Relaxed crystal structures

ScTi2C2N (I4/mmm), relaxed in r2SCAN:
{"group": "I4/mmm", "cell": {"a": 3.09, "c": 13.272}, "sites": [["Sc", "2a", 0, 0, 0], ["N", "2b", 0, 0, 0.5], ["Ti", "4e", 0, 0, 0.332], ["C", "4e", 0, 0, 0.1706]]}

ScTi2C2N (P3m1), relaxed in r2SCAN:
{"group": "P3m1", "cell": {"a": 3.095, "c": 7.648}, "sites": [["Sc", "1a", 0, 0, 0], ["N", "1b", "1/3", "2/3", 0.1777], ["Ti", "1c", "2/3", "1/3", 0.3366], ["C", "1a", 0, 0, 0.4928], ["Ti", "1b", "1/3", "2/3", 0.6627], ["C", "1c", "2/3", "1/3", 0.8177]]}

LiTi3CN3 (Pm-3m), relaxed in r2SCAN:
{"group": "Pm-3m", "cell": {"a": 4.206}, "sites": [["Li", "1a", 0, 0, 0], ["C", "1b", 0.5, 0.5, 0.5], ["Ti", "3c", 0, 0.5, 0.5], ["N", "3d", 0.5, 0, 0]]}

CaTi2CN2 (P-3m1), relaxed in r2SCAN:
{"group": "P-3m1", "cell": {"a": 3.098, "c": 7.973}, "sites": [["Ca", "1a", 0, 0, 0], ["N", "2d", "1/3", "2/3", 0.2022], ["Ti", "2d", "2/3", "1/3", 0.3412], ["C", "1b", 0, 0, 0.5]]}

Ti2N2Se (P63/mmc), relaxed in r2SCAN:
{"group": "P6_3/mmc", "cell": {"a": 3.426, "c": 12.571}, "sites": [["Ti", "4f", "1/3", "2/3", 0.0946], ["N", "4f", "1/3", "2/3", 0.5661], ["Se", "2b", 0, 0, 0.25]]}

Ti15TaN16S8 (P3m1), relaxed in r2SCAN:
{"group": "P3m1", "cell": {"a": 6.799, "c": 12.125}, "sites": [["Ta", "1c", "2/3", "1/3", 0.1026], ["Ti", "3d", 0.1675, 0.8325, 0.0993], ["Ti", "1c", "2/3", "1/3", 0.4048], ["Ti", "3d", 0.1659, 0.8341, 0.4023], ["Ti", "1b", "1/3", "2/3", 0.599], ["Ti", "3d", 0.8335, 0.1665, 0.5999], ["Ti", "1b", "1/3", "2/3", 0.8997], ["Ti", "3d", 0.8343, 0.1657, 0.8982], ["N", "1c", "2/3", "1/3", 0.5697], ["N", "3d", 0.1666, 0.8334, 0.5687], ["N", "1c", "2/3", "1/3", 0.9321], ["N", "3d", 0.1661, 0.8339, 0.9318], ["N", "1b", "1/3", "2/3", 0.0673], ["N", "3d", 0.8338, 0.1662, 0.068], ["N", "1b", "1/3", "2/3", 0.4311], ["N", "3d", 0.8329, 0.1671, 0.4325], ["S", "1a", 0, 0, 0.2506], ["S", "3d", 0.4996, 0.5004, 0.2484], ["S", "1a", 0, 0, 0.7504], ["S", "3d", 0.4998, 0.5002, 0.7505]]}

ScTi15N16S8 (P3m1), relaxed in r2SCAN:
{"group": "P3m1", "cell": {"a": 6.79, "c": 12.188}, "sites": [["Sc", "1c", "2/3", "1/3", 0.1102], ["Ti", "3d", 0.1655, 0.8345, 0.0976], ["Ti", "1c", "2/3", "1/3", 0.4013], ["Ti", "3d", 0.1669, 0.8331, 0.401], ["Ti", "1b", "1/3", "2/3", 0.6015], ["Ti", "3d", 0.8333, 0.1667, 0.6011], ["Ti", "1b", "1/3", "2/3", 0.8997], ["Ti", "3d", 0.8328, 0.1672, 0.9003], ["N", "1c", "2/3", "1/3", 0.5689], ["N", "3d", 0.1662, 0.8338, 0.5692], ["N", "1c", "2/3", "1/3", 0.9283], ["N", "3d", 0.1683, 0.8317, 0.9289], ["N", "1b", "1/3", "2/3", 0.0675], ["N", "3d", 0.8414, 0.1586, 0.0663], ["N", "1b", "1/3", "2/3", 0.4355], ["N", "3d", 0.8331, 0.1669, 0.4338], ["S", "1a", 0, 0, 0.2549], ["S", "3d", 0.4974, 0.5026, 0.2548], ["S", "1a", 0, 0, 0.7499], ["S", "3d", 0.5, 0.5, 0.7484]]}

MgTi2CN2 (P-3m1), relaxed in PBEsol:
{"group": "P-3m1", "cell": {"a": 3.009, "c": 7.471}, "sites": [["Mg", "1a", 0, 0, 0], ["N", "2d", "1/3", "2/3", 0.1796], ["Ti", "2d", "2/3", "1/3", 0.33], ["C", "1b", 0, 0, 0.5]]}

MgTi2CN2 (P-3m1), relaxed in r2SCAN:
{"group": "P-3m1", "cell": {"a": 3.026, "c": 14.988}, "sites": [["Ti", "1a", 0, 0, 0], ["N", "2d", "1/3", "2/3", 0.076], ["Mg", "2d", "2/3", "1/3", 0.1657], ["N", "2c", 0, 0, 0.2553], ["Ti", "2d", "1/3", "2/3", 0.3306], ["C", "2d", "2/3", "1/3", 0.4162], ["Ti", "1b", 0, 0, 0.5]]}

MgTi2CN2 (P-3m1), relaxed in r2SCAN:
{"group": "P-3m1", "cell": {"a": 3.027, "c": 37.431}, "sites": [["C", "1a", 0, 0, 0], ["Ti", "2d", "1/3", "2/3", 0.0336], ["C", "2d", "2/3", "1/3", 0.0671], ["Ti", "2c", 0, 0, 0.1007], ["C", "2d", "1/3", "2/3", 0.1343], ["Ti", "2d", "2/3", "1/3", 0.1685], ["N", "2c", 0, 0, 0.1986], ["Mg", "2d", "1/3", "2/3", 0.2345], ["N", "2d", "2/3", "1/3", 0.2704], ["Ti", "2c", 0, 0, 0.3009], ["N", "2d", "1/3", "2/3", 0.3313], ["Mg", "2d", "2/3", "1/3", 0.3672], ["N", "2c", 0, 0, 0.4032], ["Ti", "2d", "1/3", "2/3", 0.4336], ["N", "2d", "2/3", "1/3", 0.464], ["Mg", "1b", 0, 0, 0.5]]}
